Relaxed surfaces of Ag2VGaAs2O10 (Pna21)

Miller indices refer to the conventional cell with roughly a = 12.6 Å, b = 6.4 Å, c = 10.6 Å. A slab's termination, or an adsorbate's site, needn't be the most stable one. Unless it was free, the lattice is the bulk crystal's, which may come from another functional.

A (100) slab (8 Ag, 8 As, 4 Ga, 40 O and 4 V atoms), relaxed in r2SCAN+rVV10:
64
Lattice="6.2404 0 0 0 10.4974 0 0 0 28.9362" pbc="T T F"
O 4.096 7.458 7.017
Ag 2.129 8.044 7.574
O 0.129 8.977 7.63
As 5.271 7.768 8.126
O 0.164 6.442 8.286
Ag 0.446 0.006 9.069
O 4.729 5.143 9.617
O 2.177 5.983 9.607
O 4.581 8.092 9.636
V 0.322 5.503 9.851
O 0.756 3.871 10.043
As 3.412 5.447 10.609
O 0.48 1.32 10.851
Ga 1.683 2.801 11.249
O 0.126 6.369 11.29
O 0.148 9.238 11.303
O 2.961 1.385 11.482
O 3.131 4.005 11.45
Ga 4.984 7.948 11.496
O 3.687 6.581 11.83
O 3.646 9.409 11.894
As 0.251 0.195 12.125
V 3.347 0.305 12.717
O 0.88 3.124 12.932
O 5.18 0.748 13.031
Ag 1.456 6.593 13.183
O 1.501 0.093 13.265
Ag 4.881 3.828 13.422
O 5.429 7.955 13.415
O 3.216 2.023 14.107
As 1.911 3.084 14.304
O 2.648 4.618 14.387
O 3.593 9.866 14.549
As 4.329 8.333 14.633
O 3.024 7.272 14.829
O 0.812 2.706 15.521
Ag 1.359 9.076 15.514
O 4.739 5.341 15.671
Ag 4.785 1.344 15.753
O 1.06 5.997 15.906
O 5.36 8.372 16.004
V 2.894 5.554 16.219
As 5.989 5.444 16.812
O 2.595 4.16 17.042
O 2.554 1.332 17.106
Ga 1.257 2.7 17.44
O 3.28 6.633 17.454
O 3.109 9.254 17.486
O 6.114 1.12 17.646
O 6.092 3.989 17.633
Ga 4.558 8.049 17.687
O 5.76 6.568 18.086
As 2.828 0.198 18.327
O 5.485 9.119 18.893
V 5.918 0.255 19.085
O 4.064 0.734 19.329
O 1.66 2.843 19.3
O 1.512 10.392 19.32
Ag 5.794 5.255 19.867
O 6.076 1.193 20.65
As 0.969 2.52 20.81
O 6.111 3.728 21.306
Ag 4.112 2.796 21.362
O 2.145 2.21 21.919

A (010) slab (16 Ag, 16 As, 8 Ga, 80 O and 8 V atoms), relaxed in r2SCAN+rVV10 with the first 64 atoms held:
128
Lattice="10.4974 0 0 0 12.5585 0 0 0 29.4271" pbc="T T F"
O 1.131 3.205 11.581
O 3.795 3.108 11.726
V 0.146 4.604 11.812
O 1.935 5.858 11.826
As 5.317 2.4 11.87
O 9.164 3.905 12.02
O 6.386 3.684 12.061
O 9.798 6.459 12.13
O 7.764 11.65 12.482
O 0.566 11.095 12.627
O 8.109 1.703 12.67
As 8.206 6.569 12.711
Ag 3.233 10.87 12.786
Ag 1.121 1.275 12.928
Ga 7.783 9.778 12.915
O 5.275 1.244 13.116
O 5.275 7.524 13.191
Ga 7.783 3.498 13.391
Ag 1.121 7.555 13.379
Ag 3.233 4.591 13.52
As 8.206 0.29 13.596
O 8.109 7.982 13.637
O 0.566 4.816 13.68
O 7.764 5.37 13.825
O 9.798 0.18 14.177
O 6.386 9.964 14.246
O 9.164 10.184 14.287
As 5.317 8.679 14.437
V 0.146 10.884 14.495
O 1.935 12.137 14.481
O 3.795 9.387 14.581
O 6.38 3.074 14.702
O 1.131 9.485 14.725
O 9.043 3.172 14.846
O 7.183 0.422 14.946
V 5.395 1.675 14.932
As 0.069 3.88 14.99
O 3.915 2.374 15.14
O 1.137 2.595 15.181
O 4.549 12.379 15.25
O 2.515 7.188 15.602
O 5.815 7.742 15.747
O 2.86 4.576 15.79
As 2.957 12.269 15.831
Ag 8.481 7.968 15.907
Ag 6.37 5.004 16.048
Ga 2.534 9.06 16.036
O 0.027 5.035 16.236
O 0.027 11.314 16.311
Ga 2.534 2.781 16.512
Ag 6.37 11.283 16.499
Ag 8.481 1.689 16.641
As 2.957 5.99 16.716
O 5.815 1.463 16.8
O 2.86 10.855 16.758
O 2.515 0.909 16.945
O 4.549 6.099 17.297
O 3.915 8.653 17.407
O 1.137 8.874 17.366
O 7.183 6.701 17.601
V 5.395 7.954 17.615
As 0.069 10.159 17.557
O 9.043 9.451 17.701
O 6.38 9.353 17.846
O 10.358 10.937 7.11
O 0.195 4.903 7.368
Ag 0.872 6.907 7.901
O 2.12 12.095 8.198
V 0.835 10.84 8.334
O 1.562 9.267 8.389
As 10.433 3.932 8.679
O 8.84 3.374 8.805
O 1.024 2.652 8.944
O 4.787 11.91 9.054
O 2.598 7.119 9.428
As 3.24 12.168 9.53
O 2.969 4.469 9.552
O 10.426 11.037 9.916
Ga 2.534 8.93 9.992
Ag 7.509 4.704 10.093
O 0.088 5.039 10.058
Ag 8.058 1.882 10.254
Ga 2.417 2.814 10.256
O 2.808 0.979 10.424
O 5.787 1.567 10.503
As 3.024 5.861 10.489
O 2.73 10.844 10.516
O 4.166 8.653 10.878
Ag 6.112 11.792 10.861
O 4.647 6.126 10.955
O 1.152 8.823 11.246
As 0.044 10.103 11.35
O 7.125 6.629 11.366
V 5.509 7.815 11.453
O 6.479 9.201 11.596
O 9.058 9.409 11.551
O 1.23 3.358 17.831
O 3.81 3.149 17.876
V 0.26 4.743 17.974
As 5.293 2.456 18.077
O 1.877 5.929 18.061
O 6.401 3.736 18.181
O 9.415 3.905 18.549
O 9.896 6.433 18.472
Ag 0.864 0.767 18.566
O 7.978 1.715 18.911
As 8.273 6.697 18.938
O 0.538 10.992 18.924
O 8.057 11.58 19.003
Ga 7.666 9.744 19.171
Ag 2.81 10.676 19.173
Ag 2.261 7.854 19.334
Ga 7.783 3.629 19.435
O 5.336 7.52 19.37
O 5.177 1.522 19.511
As 8.489 0.39 19.897
O 8.218 8.09 19.875
O 7.847 5.439 19.999
O 10.036 0.649 20.373
O 6.273 9.906 20.483
O 3.591 9.184 20.622
As 5.185 8.627 20.748
O 6.811 3.292 21.038
V 6.083 1.719 21.093
O 7.369 0.464 21.229
Ag 6.12 5.652 21.526
O 5.443 7.655 22.059
O 5.109 1.621 22.317

A (001) slab (8 Ag, 8 As, 4 Ga, 40 O and 4 V atoms), relaxed in r2SCAN+rVV10 with the first 26 atoms held:
64
Lattice="6.2404 0 0 0 12.5585 0 0 0 24.2596" pbc="T T F"
O 1.598 1.244 10.621
O 1.523 7.524 10.621
V 6.022 1.675 10.74
As 2.844 2.4 10.663
V 3.339 7.954 10.74
As 0.276 8.679 10.663
O 4.154 1.463 11.16
O 5.207 7.742 11.16
O 0.012 3.074 11.725
O 2.653 3.684 11.731
Ag 4.906 5.004 11.715
O 3.108 9.353 11.725
O 0.467 9.964 11.731
Ag 4.455 11.283 11.715
O 6.008 0.422 12.529
O 3.353 6.701 12.529
Ga 1.322 3.498 13.128
O 0.888 5.37 13.109
Ga 1.798 9.778 13.128
O 2.232 11.65 13.109
O 2.044 1.703 13.455
O 1.076 7.982 13.455
As 1.117 0.29 13.551
As 2.003 6.569 13.551
Ag 4.313 1.689 13.827
Ag 5.047 7.968 13.827
O 2.513 5.972 7.169
O 0.607 12.251 7.169
O 4.434 1.015 7.426
O 4.927 7.295 7.426
O 4.843 4.552 7.634
O 4.518 10.832 7.634
Ag 0.706 5.135 7.792
Ag 2.415 11.415 7.792
As 3.912 6.018 8.041
As 5.449 12.297 8.041
Ga 4.493 2.751 8.121
Ga 4.867 9.031 8.121
O 2.96 3.002 9.078
O 0.16 9.281 9.078
O 5.904 2.504 9.252
O 3.457 8.783 9.252
O 3.771 6.106 9.716
O 5.589 12.386 9.716
O 2.919 3.931 14.23
O 0.201 10.21 14.23
O 6.153 3.224 14.447
O 3.208 9.504 14.447
O 0.372 0.183 15.058
O 2.749 6.462 15.058
V 3.002 4.4 15.827
V 0.118 10.679 15.827
As 6.1 3.821 16.07
O 4.762 4.918 16.113
As 3.26 10.1 16.07
O 4.599 11.198 16.113
O 1.202 4.898 16.265
O 1.918 11.177 16.265
Ag 1.687 1.217 16.627
O 3 2.987 16.632
Ag 1.433 7.496 16.627
O 0.12 9.266 16.632
O 6.067 2.598 17.156
O 3.294 8.877 17.156
